Relaxed surfaces of Pd2GaSn3 (R3m)

Miller indices refer to the conventional cell with roughly a = 4.5 Å, c = 21.9 Å. A slab's termination, or an adsorbate's site, needn't be the most stable one. Unless it was free, the lattice is the bulk crystal's, which may come from another functional.

A (0001) slab (2 Ga, 4 Pd and 6 Sn atoms), relaxed in RPBE with the first 6 atoms held:
12
Lattice="4.5762 0 0 -2.2881 3.9631 0 0 0 27.3548" pbc="T T F"
Sn 0 0 5.958
Pd 2.288 1.321 6.809
Ga 0 2.642 7.627
Sn 2.288 1.321 9.477
Pd 0 2.642 10.461
Sn 0 0 11.446
Sn 0 2.642 13.371
Pd 0 0 14.303
Ga 2.288 1.321 15.177
Sn 0 0 17.034
Pd 2.288 1.321 17.845
Sn 0 2.642 18.897

A (0001) slab (2 Ga, 4 Pd and 6 Sn atoms), relaxed in RPBE with the first 6 atoms held:
12
Lattice="4.5762 0 0 -2.2881 3.9631 0 0 0 27.3548" pbc="T T F"
Sn 0 2.642 5.946
Pd 2.288 1.321 6.997
Sn 0 0 7.82
Ga 2.288 1.321 9.648
Pd 0 0 10.577
Sn 0 2.642 11.446
Sn 0 0 13.392
Pd 0 2.642 14.394
Sn 2.288 1.321 15.395
Ga 0 2.642 17.247
Pd 2.288 1.321 18.066
Sn 0 0 18.912

A (0001) slab with C added as an adsorbate (1 C, 6 Ga, 12 Pd and 18 Sn atoms), relaxed in RPBE with the first 18 atoms held:
37
Lattice="0 7.9262 0 -6.8643 3.9631 0 0 0 27.3548" pbc="T T F"
Sn -4.576 2.642 5.946
Sn 0 2.642 5.946
Sn -2.288 6.605 5.946
Pd -2.288 1.321 6.997
Pd -4.576 5.284 6.997
Pd 0 5.284 6.997
Sn 0 0 7.82
Sn -2.288 3.963 7.82
Sn -4.576 7.926 7.82
Ga -2.288 1.321 9.648
Ga -4.576 5.284 9.648
Ga 0 5.284 9.648
Pd 0 0 10.577
Pd -2.288 3.963 10.577
Pd -4.576 7.926 10.577
Sn -4.576 2.642 11.446
Sn 0 2.642 11.446
Sn -2.288 6.605 11.446
Sn -2.306 3.937 13.403
Sn -4.576 7.971 13.419
Sn -6.847 11.863 13.403
Pd -6.862 6.603 14.362
Pd -2.29 6.603 14.362
Pd -4.576 10.562 14.533
Sn -4.576 5.33 15.287
Sn -2.235 1.298 15.421
Sn -0.053 5.261 15.421
Ga -4.576 10.423 17.164
Ga -0.027 2.69 17.263
Ga -2.261 6.653 17.263
Pd -4.576 5.7 17.928
Pd -2.06 1.259 18.124
Pd -0.228 5.222 18.124
C -4.576 3.825 18.735
Sn -4.576 8.175 18.998
Sn -2.425 3.794 19.3
Sn -6.727 11.72 19.3

A (0001) slab with C added as an adsorbate (1 C, 6 Ga, 12 Pd and 18 Sn atoms), relaxed in RPBE with the first 18 atoms held:
37
Lattice="0 7.9262 0 -6.8643 3.9631 0 0 0 27.3548" pbc="T T F"
Sn -4.576 2.642 5.946
Sn 0 2.642 5.946
Sn -2.288 6.605 5.946
Pd -2.288 1.321 6.997
Pd -4.576 5.284 6.997
Pd 0 5.284 6.997
Sn 0 0 7.82
Sn -2.288 3.963 7.82
Sn -4.576 7.926 7.82
Ga -2.288 1.321 9.648
Ga -4.576 5.284 9.648
Ga 0 5.284 9.648
Pd 0 0 10.577
Pd -2.288 3.963 10.577
Pd -4.576 7.926 10.577
Sn -4.576 2.642 11.446
Sn 0 2.642 11.446
Sn -2.288 6.605 11.446
Sn 0 0.033 13.405
Sn -2.276 3.979 13.408
Sn -4.588 7.942 13.408
Pd -4.573 2.668 14.416
Pd 0 2.679 14.406
Pd -2.292 6.632 14.416
Sn -4.539 5.278 15.373
Sn 0 5.342 15.372
Sn -2.325 9.241 15.373
Ga 0 2.622 17.045
Ga -2.305 6.28 17.323
Ga -4.559 10.243 17.323
Pd -4.762 4.903 18.054
Pd 0 4.994 18.053
Pd -2.102 8.866 18.054
C 0 0.984 18.207
Sn -2.364 3.704 18.886
Sn -4.5 7.667 18.886
Sn 0 7.279 19.628

A (0001) slab (6 Ga, 12 Pd and 18 Sn atoms), relaxed in RPBE with the first 18 atoms held:
36
Lattice="0 7.9262 0 -6.8643 3.9631 0 0 0 27.3548" pbc="T T F"
Sn -4.576 2.642 5.946
Sn 0 2.642 5.946
Sn -2.288 6.605 5.946
Pd -2.288 1.321 6.997
Pd -4.576 5.284 6.997
Pd 0 5.284 6.997
Sn 0 0 7.82
Sn -2.288 3.963 7.82
Sn -4.576 7.926 7.82
Ga -2.288 1.321 9.648
Ga -4.576 5.284 9.648
Ga 0 5.284 9.648
Pd 0 0 10.577
Pd -2.288 3.963 10.577
Pd -4.576 7.926 10.577
Sn -4.576 2.642 11.446
Sn 0 2.642 11.446
Sn -2.288 6.605 11.446
Sn 0 0.001 13.423
Sn -2.288 3.964 13.423
Sn -4.576 7.927 13.423
Pd -4.576 2.643 14.388
Pd 0 2.643 14.386
Pd -2.288 6.606 14.386
Sn -2.288 1.322 15.363
Sn -4.576 5.286 15.363
Sn 0 5.285 15.363
Ga -4.576 2.66 17.265
Ga -0.002 2.656 17.263
Ga -2.286 6.619 17.263
Pd -2.288 1.341 18.039
Pd -4.576 5.302 18.04
Pd 0 5.304 18.039
Sn -0.001 0.017 18.893
Sn -2.287 3.98 18.893
Sn -4.576 7.943 18.887

A (0001) slab with CH3 added as an adsorbate (1 C, 6 Ga, 3 H, 12 Pd and 18 Sn atoms), relaxed in RPBE with the first 18 atoms held:
40
Lattice="0 7.9262 0 -6.8643 3.9631 0 0 0 27.3548" pbc="T T F"
Sn -4.576 2.642 5.946
Sn 0 2.642 5.946
Sn -2.288 6.605 5.946
Pd -2.288 1.321 6.997
Pd -4.576 5.284 6.997
Pd 0 5.284 6.997
Sn 0 0 7.82
Sn -2.288 3.963 7.82
Sn -4.576 7.926 7.82
Ga -2.288 1.321 9.648
Ga -4.576 5.284 9.648
Ga 0 5.284 9.648
Pd 0 0 10.577
Pd -2.288 3.963 10.577
Pd -4.576 7.926 10.577
Sn -4.576 2.642 11.446
Sn 0 2.642 11.446
Sn -2.288 6.605 11.446
Sn 0 0 13.395
Sn -2.288 3.963 13.429
Sn -4.576 7.926 13.429
Pd -4.577 2.643 14.399
Pd 0 2.641 14.399
Pd -2.287 6.606 14.399
Sn -2.281 1.317 15.325
Sn -4.583 5.28 15.325
Sn 0 5.292 15.325
Ga -4.579 2.644 17.283
Ga 0 2.639 17.283
Ga -2.285 6.607 17.283
Pd -2.305 1.331 18
Pd -4.559 5.294 18
Pd 0 5.264 18
Sn 0 0 18.839
Sn -2.288 3.963 18.891
Sn -4.576 7.926 18.891
C 0 0 21.061
H -6.841 5.002 21.412
H -0.911 7.427 21.412
H -5.977 11.35 21.412

A (0001) slab with CH3 added as an adsorbate (1 C, 6 Ga, 3 H, 12 Pd and 18 Sn atoms), relaxed in RPBE with the first 18 atoms held:
40
Lattice="0 7.9262 0 -6.8643 3.9631 0 0 0 27.3548" pbc="T T F"
Sn 0 0 5.958
Sn -2.288 3.963 5.958
Sn -4.576 7.926 5.958
Pd -2.288 1.321 6.809
Pd -4.576 5.284 6.809
Pd 0 5.284 6.809
Ga -4.576 2.642 7.627
Ga 0 2.642 7.627
Ga -2.288 6.605 7.627
Sn -2.288 1.321 9.477
Sn -4.576 5.284 9.477
Sn 0 5.284 9.477
Pd -4.576 2.642 10.461
Pd 0 2.642 10.461
Pd -2.288 6.605 10.461
Sn 0 0 11.446
Sn -2.288 3.963 11.446
Sn -4.576 7.926 11.446
Sn -4.576 2.642 13.419
Sn 0 2.642 13.378
Sn -2.288 6.605 13.419
Pd 0 0.003 14.309
Pd -2.285 3.961 14.309
Pd -4.579 7.924 14.309
Ga -2.268 1.333 15.113
Ga -4.596 5.296 15.113
Ga 0 5.261 15.113
Sn -2.308 3.974 17.044
Sn -4.557 7.938 17.044
Sn 0 7.904 17.044
Pd -2.282 1.324 17.817
Pd -4.582 5.288 17.817
Pd 0 5.277 17.817
Sn 0 2.642 18.783
Sn -4.576 2.642 18.898
Sn -2.288 6.605 18.898
C 0 2.642 21.003
H -0.925 3.116 21.354
H -6.812 5.567 21.354
H -5.992 7.169 21.354
